Relaxed structures: P63/mmc CrSb(10-10) on P4/nmm AgLaOS(001)

3 cells of CrSb(10-10) on 4 of AgLaOS(001), with [1-210] along [100]; the film is strained by −1.8% and −2.6% in the plane and +2.4% along its normal. The learned potential PET-MAD placed the film on the substrate, for up to three pairs of terminations. DFT then relaxed up to 6 Å on each side of the interface, with the rest of the substrate held and the rest of the film rigid, and the same atoms of each slab alone.

The interface (16 Ag, 24 Cr, 16 La, 16 O, 16 S and 24 Sb atoms), relaxed in r2SCAN+rVV10:
112
Lattice="4.0521 0 0 0 16.2085 0 0 0 46.08" pbc="T T F"
Ag 0.002 4.048 6.853
Ag 0.002 8.1 6.853
Ag 0.002 12.152 6.853
Ag 0.002 16.204 6.853
S 4.042 2.021 8.056
S 4.042 6.073 8.056
S 4.042 10.125 8.056
S 4.042 14.177 8.056
La 2.024 -0.001 9.705
La 2.024 4.052 9.705
La 2.024 8.104 9.705
La 2.024 12.156 9.705
O 4.051 -0.001 10.896
O 2.026 2.026 10.922
O 4.051 4.051 10.896
O 2.026 6.078 10.922
O 4.051 8.103 10.896
O 2.026 10.13 10.922
O 4.051 12.155 10.896
O 2.026 14.182 10.922
La 0 2.026 12.151
La 0 6.078 12.151
La 0 10.13 12.151
La 0 14.182 12.151
S 2.026 0 13.686
S 2.026 4.052 13.686
S 2.026 8.104 13.686
S 2.026 12.156 13.686
Ag 0 0 15.424
Ag 2.026 2.026 15.424
Ag 0 4.052 15.424
Ag 2.026 6.078 15.424
Ag 0 8.104 15.424
Ag 2.026 10.13 15.424
Ag 0 12.156 15.424
Ag 2.026 14.182 15.424
S 0 2.026 17.163
S 0 6.078 17.163
S 0 10.13 17.163
S 0 14.182 17.163
La 2.026 0 18.698
La 2.026 4.052 18.698
La 2.026 8.104 18.698
La 2.026 12.156 18.698
O 4.05 0.001 19.945
O 2.024 2.013 19.942
O 0.001 4.048 19.899
O 2.028 6.075 19.924
O 0.002 8.106 19.894
O 2.028 10.139 19.929
O 0.001 12.161 19.905
O 2.024 14.195 19.941
La 0.003 6.076 21.144
La 0.003 10.137 21.148
La 4.05 2.029 21.177
La 4.05 14.18 21.18
S 2.033 8.106 22.646
S 2.031 3.998 22.663
S 2.031 12.23 22.696
S 1.973 0.005 22.909
Ag 2.045 6.101 24.052
Ag 2.046 10.089 24.069
Ag 2.026 2.277 24.433
Ag 2.025 14.02 24.426
Sb 0.043 0.108 25.615
Sb 0.023 5.496 25.809
Sb 0.024 10.905 25.779
Cr 2.052 4.019 26.831
Cr 2.053 12.372 26.833
Cr 2.05 6.85 26.934
Cr 2.05 9.568 26.945
Cr 2.062 15.004 26.939
Cr 2.061 1.386 26.966
Sb 0.024 8.207 28.135
Sb 0.029 2.757 28.164
Sb 0.03 13.643 28.164
Sb 2.054 5.475 29.287
Sb 2.054 10.927 29.295
Sb 2.055 0.089 29.358
Cr 0.028 1.433 30.596
Cr 0.028 4.149 30.556
Cr 0.027 6.832 30.56
Cr 0.028 9.569 30.565
Cr 0.028 12.252 30.558
Cr 0.028 14.962 30.596
Sb 2.054 2.796 31.772
Sb 2.054 8.199 31.772
Sb 2.054 13.602 31.772
Sb 0.028 0.095 33.003
Sb 0.028 5.498 33.003
Sb 0.028 10.901 33.003
Cr 2.054 1.446 34.233
Cr 2.054 4.147 34.233
Cr 2.054 6.849 34.233
Cr 2.054 9.55 34.233
Cr 2.054 12.251 34.233
Cr 2.054 14.953 34.233
Sb 0.028 2.796 35.463
Sb 0.028 8.199 35.463
Sb 0.028 13.602 35.463
Sb 2.054 0.095 36.693
Sb 2.054 5.498 36.693
Sb 2.054 10.901 36.693
Cr 0.028 1.446 37.923
Cr 0.028 4.147 37.923
Cr 0.028 6.849 37.923
Cr 0.028 9.55 37.923
Cr 0.028 12.251 37.923
Cr 0.028 14.953 37.923
Sb 2.054 2.796 39.154
Sb 2.054 8.199 39.154
Sb 2.054 13.602 39.154

The strained slab of P63/mmc CrSb(10-10) alone (24 Cr and 24 Sb atoms), relaxed in r2SCAN+rVV10:
48
Lattice="4.0521 0 0 0 16.2085 0 0 0 26.88" pbc="T T F"
Sb 0.021 0.112 6.76
Sb 0.021 5.515 6.76
Sb 0.021 10.918 6.76
Cr 2.047 1.446 7.982
Cr 2.047 4.182 7.983
Cr 2.047 6.849 7.982
Cr 2.047 9.585 7.983
Cr 2.047 12.251 7.982
Cr 2.047 14.987 7.983
Sb 0.021 2.814 9.19
Sb 0.021 8.216 9.19
Sb 0.021 13.619 9.19
Sb 2.047 0.112 10.39
Sb 2.047 5.515 10.39
Sb 2.047 10.918 10.39
Cr 0.021 1.458 11.627
Cr 0.021 4.17 11.627
Cr 0.021 6.861 11.627
Cr 0.021 9.572 11.627
Cr 0.021 12.263 11.627
Cr 0.021 14.975 11.627
Sb 2.047 2.814 12.825
Sb 2.047 8.216 12.825
Sb 2.047 13.619 12.825
Sb 0.021 0.112 14.055
Sb 0.021 5.515 14.055
Sb 0.021 10.918 14.055
Cr 2.047 1.463 15.285
Cr 2.047 4.164 15.285
Cr 2.047 6.866 15.285
Cr 2.047 9.567 15.285
Cr 2.047 12.269 15.285
Cr 2.047 14.97 15.285
Sb 0.021 2.814 16.516
Sb 0.021 8.216 16.516
Sb 0.021 13.619 16.516
Sb 2.047 0.112 17.746
Sb 2.047 5.515 17.746
Sb 2.047 10.918 17.746
Cr 0.021 1.463 18.976
Cr 0.021 4.164 18.976
Cr 0.021 6.866 18.976
Cr 0.021 9.567 18.976
Cr 0.021 12.269 18.976
Cr 0.021 14.97 18.976
Sb 2.047 2.814 20.206
Sb 2.047 8.216 20.206
Sb 2.047 13.619 20.206
